Relaxed structures from a DFT study of an O vacancy near the interface of orthorhombic Hf0.5Zr0.5O2(100) on amorphous SiO2

They can include metastable forms and reference structures, such as a clean host or a free molecule. Learned potentials proposed many of the starting structures, and made any amorphous part.

A periodic cell (Hf50O347Si74Zr50), relaxed in HSE06:
521
Lattice="11.3553 11.343 0 -11.2586 11.343 0 0 0 25.8547" pbc="T T T"
O -1.608 7.981 0.029
O -1.567 19.325 0.023
O -0.094 10.245 0.063
O -0.052 21.597 0.055
O 2.89 5.999 0.167
O -6.348 7.646 0.243
O -4.511 12.408 0.186
O 6.797 12.409 0.185
O 2.933 17.341 0.168
O 0.358 6.781 0.325
O 4.962 7.649 0.25
O -4.033 8.844 0.261
O 7.274 8.847 0.27
O -1.941 13.228 0.289
O 9.366 13.231 0.286
O 0.397 18.123 0.324
O -8.85 10.921 0.382
O 2.461 10.922 0.384
O -6.341 15.487 0.419
O 4.953 15.48 0.413
Zr -2.186 4.124 0.961
Hf 1.103 4.974 0.967
Zr -8.842 13.175 0.967
Zr 2.463 13.176 0.961
Zr -2.139 15.465 0.963
Hf 1.146 16.316 0.96
Hf -7.743 9.294 1.066
Hf 3.567 9.298 1.079
Zr -0.002 8.586 1.217
Zr 0.041 19.936 1.206
Zr 4.651 5.845 1.314
Zr -4.469 10.688 1.29
Zr 6.838 10.692 1.292
Zr 4.701 17.183 1.308
Hf -3.074 7.396 1.41
Hf -0.793 11.942 1.444
Hf 10.514 11.948 1.443
Hf -5.339 14.129 1.377
Hf 5.965 14.128 1.371
Hf -3.027 18.744 1.418
O -2.513 10.748 1.758
O 8.796 10.75 1.756
O -7.013 12.969 1.796
O 4.293 12.961 1.789
O -0.392 3.711 1.852
O -4.712 6.206 1.878
O 1.871 8.457 1.901
O -0.345 15.055 1.851
O -4.675 17.572 1.916
O 1.912 19.803 1.893
O -5.983 10.094 2.414
O 5.323 10.089 2.414
O -3.567 14.675 2.443
O 7.739 14.671 2.438
O 2.066 14.752 2.447
O 0.933 1.095 2.463
O 2.019 3.408 2.453
O 0.982 12.435 2.463
O -2.416 5.613 2.595
O -1.398 7.931 2.572
O -2.369 16.957 2.597
O -1.348 19.277 2.566
O 3.203 5.588 2.665
O -7.149 7.924 2.668
O 4.167 7.91 2.683
O -0.275 10.23 2.7
O 3.256 16.933 2.664
O -0.223 21.577 2.693
O -4.78 12.37 2.755
O 6.525 12.368 2.754
O 0.709 6.155 2.941
O 0.758 17.497 2.937
O -3.816 8.698 2.963
O 7.495 8.701 2.974
O 3.019 10.746 3.03
O -8.287 10.755 3.033
O -5.96 15.406 3.015
O 5.344 15.395 3.006
O -1.512 1.631 3.109
O -1.462 12.974 3.108
Zr 0.26 2.852 3.625
Zr 2.429 7.327 3.635
Zr -6.662 11.86 3.624
Zr 4.642 11.857 3.619
Zr 0.305 14.195 3.624
Zr 2.474 18.674 3.623
Zr -4.246 5.121 3.66
Zr -2.038 9.697 3.732
Zr 9.275 9.704 3.728
Zr -4.191 16.466 3.67
Hf 3.432 4.086 4.031
Hf -0.997 6.302 4.025
Hf -5.651 8.599 3.971
Hf 5.659 8.597 3.98
Hf -10.044 10.887 3.987
Hf 1.26 10.885 3.988
Hf -3.303 13.158 4.029
Hf 8.002 13.161 4.027
Hf 3.479 15.427 4.024
Hf -0.946 17.647 4.023
O -0.954 4.25 4.529
O -5.465 6.544 4.479
O 1.269 8.803 4.514
O -3.193 11.111 4.538
O 8.112 11.11 4.537
O -7.737 13.345 4.474
O 3.564 13.341 4.468
O -0.907 15.594 4.528
O 1.316 20.148 4.507
O 5.88 6.547 4.56
O 0.52 1.288 5.03
O -6.231 10.354 5.033
O 5.073 10.351 5.027
O 0.568 12.629 5.029
O 2.769 5.819 5.128
O -1.725 8.098 5.061
O -3.945 14.908 5.063
O 7.355 14.909 5.063
O 2.81 17.166 5.123
O -1.678 19.446 5.052
O 1.691 3.555 5.24
O -2.825 5.83 5.226
O 1.734 14.899 5.237
O -2.772 17.175 5.228
O -7.346 8.086 5.27
O 3.964 8.078 5.275
O -0.58 10.381 5.276
O 6.25 12.644 5.345
O -0.531 21.727 5.274
O -5.05 12.652 5.351
O 0.203 6.542 5.715
O -4.327 8.835 5.668
O 6.966 8.837 5.682
O -8.817 11.102 5.713
O 2.49 11.101 5.711
O -6.561 15.627 5.722
O 4.744 15.616 5.712
O 0.249 17.889 5.712
O -2.07 13.383 5.755
O 9.232 13.379 5.754
Zr -2.194 4.089 6.304
Zr 4.603 6.353 6.312
Zr 0.083 8.635 6.275
Zr -4.448 10.904 6.295
Zr 6.862 10.899 6.292
Zr -8.938 13.147 6.291
Zr 2.361 13.149 6.286
Zr -2.159 15.435 6.303
Zr 4.627 17.694 6.287
Zr 0.133 19.98 6.271
Hf -3.183 7.436 6.594
Hf -7.65 9.688 6.616
Hf 3.656 9.685 6.608
Hf -0.889 11.982 6.614
Hf 10.421 11.984 6.611
Hf -3.132 18.785 6.589
Hf 1.373 5.142 6.662
Hf 5.909 14.231 6.666
Hf -5.386 14.257 6.673
Hf 1.413 16.488 6.662
O -4.878 6.253 7.114
O 1.931 8.579 7.139
O 1.976 19.925 7.136
O -0.358 4.001 7.176
O -2.625 10.854 7.183
O 8.683 10.856 7.181
O -7.118 13.114 7.196
O 4.184 13.106 7.193
O -0.329 15.365 7.184
O 0.83 1.146 7.594
O -1.409 7.967 7.642
O 5.409 10.243 7.646
O 0.879 12.487 7.59
O -1.352 19.307 7.637
O 3.153 5.668 7.699
O -5.897 10.249 7.654
O -3.61 14.777 7.737
O 7.677 14.789 7.72
O 3.195 17.016 7.69
O -2.532 5.702 7.844
O -0.267 10.226 7.827
O -2.551 17.085 7.84
O -0.218 21.574 7.826
O 1.987 3.407 7.943
O -7.034 7.995 7.871
O 4.288 7.977 7.851
O 2.03 14.753 7.937
O -4.732 12.517 7.988
O 6.571 12.515 7.984
O 0.764 6.289 8.339
O -3.781 8.588 8.322
O 7.537 8.58 8.309
O 0.808 17.633 8.338
O -1.53 1.776 8.418
O -8.232 10.845 8.367
O 3.076 10.833 8.367
O -1.475 13.108 8.421
O -6.012 15.311 8.43
O 5.296 15.323 8.416
Zr -4.364 5.233 8.913
Zr 2.507 7.444 8.877
Zr -2.077 9.75 8.884
Zr 9.236 9.752 8.88
Zr -4.334 16.567 8.909
Zr 2.551 18.788 8.88
Zr 0.179 2.895 8.95
Zr -6.508 12 8.962
Zr 4.795 11.991 8.962
Zr 0.225 14.238 8.951
Hf -10.078 10.837 9.146
Hf 1.228 10.832 9.145
Hf -1.092 6.432 9.18
Hf -1.057 17.773 9.173
Hf -5.598 8.721 9.288
Hf 5.721 8.71 9.262
Hf 3.475 15.392 9.347
Hf 3.421 4.048 9.355
Hf -3.318 13.28 9.357
Hf 7.985 13.282 9.351
O 5.702 6.62 9.64
O -5.595 6.627 9.684
O 1.22 8.78 9.655
O 1.273 20.131 9.654
O -0.983 4.371 9.829
O -0.946 15.715 9.817
O -2.993 11.29 9.979
O 8.314 11.294 9.97
O -7.714 13.326 10.002
O 3.593 13.326 9.992
O 0.647 1.23 10.101
O 0.702 12.572 10.096
O -1.698 8.171 10.229
O -6.133 10.483 10.243
O 5.183 10.476 10.23
O -1.649 19.513 10.222
O 2.731 5.842 10.255
O 2.786 17.184 10.251
O -2.886 5.987 10.399
O -0.581 10.392 10.362
O -3.948 15.051 10.422
O 7.358 15.064 10.409
O -2.834 17.328 10.404
O -0.535 21.736 10.361
O -7.408 8.215 10.546
O 3.901 8.213 10.531
O 1.614 3.557 10.63
O -5.057 12.808 10.633
O 6.251 12.81 10.63
O 1.658 14.901 10.623
O -4.279 8.976 10.94
O 7.035 8.972 10.921
O 0.012 6.571 11.011
O -6.587 15.674 11.045
O 4.717 15.666 11.043
O 0.062 17.915 10.999
O -2.14 2.23 11.139
O -9.03 10.863 11.117
O 2.28 10.861 11.114
O -2.077 13.571 11.136
Zr 4.452 6.423 11.438
Zr 0.131 8.681 11.443
Zr 4.51 17.763 11.442
Zr 0.181 20.023 11.44
Zr -2.26 4.295 11.493
Zr -9.08 12.907 11.516
Zr 2.228 12.909 11.509
Zr -2.216 15.638 11.493
Zr -4.567 10.981 11.684
Zr 6.741 10.975 11.674
Hf -1.276 11.767 11.664
Hf 10.032 11.769 11.662
Hf -3.07 7.576 11.83
Hf 1.28 16.626 11.845
Hf -3.018 18.92 11.823
Hf 1.231 5.281 11.852
O -4.919 6.402 12.15
O 6.383 6.417 12.129
Hf -5.35 14.407 12.106
Hf 5.957 14.407 12.107
O 1.822 8.258 12.282
Hf -7.953 9.518 12.31
Hf 3.352 9.518 12.31
O 1.868 19.602 12.284
O -0.442 4.008 12.519
O -0.392 15.351 12.51
O 0.27 1.501 12.599
O -2.854 11.147 12.596
O 8.454 11.141 12.588
O 0.322 12.842 12.595
O 3.008 5.838 12.826
O 3.054 17.178 12.823
O -1.415 8.203 12.879
O -0.345 10.347 12.941
O -1.365 19.547 12.875
O -0.297 21.692 12.94
O -2.525 5.826 12.987
O -7.798 12.354 12.973
O 3.514 12.355 12.964
O -2.482 17.172 12.988
O -6.144 10.417 13.082
O 5.164 10.416 13.073
O -5.182 12.632 13.135
O 6.129 12.63 13.131
O -6.685 7.763 13.173
O 4.617 7.77 13.165
O -3.809 15.18 13.227
O 7.502 15.178 13.225
O 1.889 3.292 13.276
O 1.94 14.634 13.266
Si 0.279 2.883 13.413
Si 0.328 14.227 13.404
Si 6.109 7.273 13.548
O -4.014 8.311 13.522
O 7.29 8.32 13.51
Si -5.196 7.264 13.562
O -6.731 14.78 13.566
O 4.579 14.779 13.566
O 0.806 5.869 13.771
Si -6.473 11.871 13.782
Si 4.837 11.871 13.775
O 0.85 17.21 13.764
Si -0.975 9.297 14.018
Si -0.925 20.64 14.015
Si -3.493 5.18 14.14
Si -3.451 16.527 14.139
O -8.598 9.873 14.174
O 2.707 9.877 14.173
Si 2.28 6.145 14.318
Si 2.325 17.483 14.314
Si 3.164 3.527 14.382
Si 3.212 14.867 14.377
O -4.817 6.049 14.607
O -4.777 17.4 14.592
O 0.305 8.743 14.815
O 0.354 20.085 14.813
O -0.274 2.678 14.866
O -0.224 14.026 14.858
O -2.106 9.608 15.132
O 9.205 9.608 15.131
O 2.898 4.909 15.166
O 2.531 7.462 15.191
Si 1.873 8.949 15.178
O 2.941 16.246 15.163
O 2.577 18.798 15.189
Si 1.923 20.286 15.176
O -6.504 12.028 15.408
O 4.804 12.025 15.402
O -2.618 5.005 15.483
O -8.393 13.718 15.483
O 2.911 13.711 15.473
O -2.583 16.353 15.487
O -10.904 11.644 15.993
O 0.4 11.646 15.986
Si -0.254 1.773 16.202
Si -0.202 13.121 16.194
Si -7.157 13.185 16.371
Si 4.146 13.18 16.364
O -1.795 7.364 16.459
O -6.195 14.496 16.543
O 5.104 14.494 16.535
O -1.745 18.706 16.458
Si -2.096 8.952 16.629
O -1.753 12.936 16.598
O 9.55 12.928 16.605
Si -2.042 20.295 16.628
Si -1.909 5.779 16.73
O 1.782 9.566 16.694
Si -1.862 17.122 16.729
O 1.835 20.901 16.692
O -0.517 5.02 17.062
Si 0.544 10.503 17.15
O -0.469 16.362 17.051
Si 0.601 21.839 17.152
O 0.531 2.643 17.313
O 0.587 13.991 17.303
O -3.766 14.409 17.345
O 7.534 14.411 17.334
O -3.518 9.155 17.432
O 7.795 9.156 17.432
O -0.857 9.689 17.389
O -0.802 21.029 17.391
Si -5.225 14.922 17.762
Si 6.074 14.922 17.754
O -7.587 12.747 17.877
O 3.716 12.742 17.869
Si -2.556 13.51 17.87
Si 8.74 13.511 17.869
Si -0.235 3.817 18.124
O -2.696 5.574 18.108
Si -0.18 15.163 18.116
O 6.127 16.497 18.149
O -2.638 16.916 18.114
O -5.171 16.497 18.157
O -10.44 11.32 18.513
O 0.842 11.336 18.509
O -1.581 3.1 18.707
O -3.148 12.273 18.703
O 8.136 12.281 18.704
O -1.52 14.441 18.707
Si -4.235 8.916 18.897
Si 7.086 8.917 18.899
Si -3.99 5.81 19.005
O 5.59 14.091 19.049
Si -3.931 17.153 19.012
O -5.709 14.091 19.057
O -5.848 9.059 19.19
O 5.474 9.063 19.195
O 0.649 4.327 19.347
O -4.008 7.381 19.293
O 7.311 7.381 19.296
Si -7.015 13.19 19.347
Si 4.285 13.19 19.34
O 0.705 15.679 19.335
O 1.288 6.884 19.695
O 1.325 18.238 19.697
O -3.524 9.954 19.912
O 7.805 9.951 19.911
O 0.588 9.357 20.046
Si 0.321 10.929 19.984
Si -2.802 11.389 20.003
Si 8.505 11.398 19.999
Si 0.371 22.282 19.986
O -1.235 11.197 20.133
O 10.078 11.24 20.11
O -6.563 11.874 20.14
O 4.736 11.876 20.137
O 0.607 20.707 20.079
O -3.862 5.062 20.423
Si 1.16 5.424 20.382
O -8.222 8.712 20.421
O 3.101 8.697 20.423
O -7.966 13.998 20.396
O 3.329 14 20.384
O -3.803 16.407 20.431
Si 1.208 16.774 20.377
Si 1.563 8.218 20.572
Si -6.618 8.79 20.615
Si 4.704 8.79 20.619
Si 1.598 19.569 20.581
O 2.626 5.079 20.927
O 2.678 16.431 20.915
O 1.042 11.749 21.154
O -10.261 11.762 21.153
O -6.185 15.696 21.238
O 5.119 15.68 21.238
O -3.264 12.214 21.287
O 8.039 12.208 21.29
Si 3.562 3.893 21.441
O -6.109 7.447 21.366
O 5.22 7.452 21.372
Si 3.602 15.235 21.432
O 0.191 5.522 21.679
O -6.25 9.937 21.702
O 5.063 9.943 21.703
Si -6.574 11.506 21.72
Si 4.73 11.51 21.718
Si -4.677 15.954 21.708
Si 6.625 15.951 21.703
O 0.24 16.86 21.676
O 1.063 7.944 22.092
O 1.114 19.279 22.103
O -4.034 14.592 22.263
O 7.28 14.594 22.259
O -7.994 11.768 22.385
O 3.309 11.765 22.383
Si -4.017 12.998 22.441
Si 7.287 13.001 22.439
O -5.509 12.393 22.544
O 5.792 12.405 22.54
Si -9.566 11.983 22.578
Si 1.736 11.974 22.578
O -4.804 5.764 22.837
Si 0.463 6.627 22.84
O -4.747 17.107 22.846
Si 0.506 17.961 22.842
Si -5.833 7.016 22.904
Si 5.485 7.019 22.911
O 3.35 3.654 23.035
O 3.379 14.997 23.024
O 1.382 2.113 23.173
O 1.42 13.447 23.17
O 4.11 6.679 23.672
O -0.891 6.769 23.702
O -10.069 10.907 23.69
O 1.239 10.898 23.693
O 4.151 18.015 23.669
O -0.851 18.105 23.7
O -5.126 8.211 23.763
O 6.19 8.213 23.771
O -3.177 12.742 23.803
O 8.126 12.743 23.802
O 1.634 6.231 23.862
O 1.674 17.561 23.867
Si 2.494 2.838 24.147
Si 2.53 14.179 24.14
Si 2.847 6.944 24.68
Si 2.888 18.281 24.678
O -7.958 13.075 24.984
O 3.343 13.077 24.977
O 2.689 8.47 25.183
O 2.731 19.809 25.176
Si -1.101 6.443 25.29
Si -5.415 8.672 25.266
Si 5.893 8.675 25.272
Si -10.159 11.091 25.276
Si 1.151 11.084 25.279
Si -3.323 13.246 25.304
Si 7.983 13.249 25.302
Si -1.063 17.786 25.29
O 1.867 3.573 25.506
O -0.614 4.801 25.548
O 1.904 14.915 25.499
O -0.576 16.143 25.546
O -6.084 10.097 25.651
O 5.225 10.1 25.654
O -3.808 14.746 25.665
O 7.497 14.749 25.663
O 0.595 1.212 25.797
O -2.651 5.897 25.837
O 0.643 12.548 25.797
O -2.612 17.241 25.846
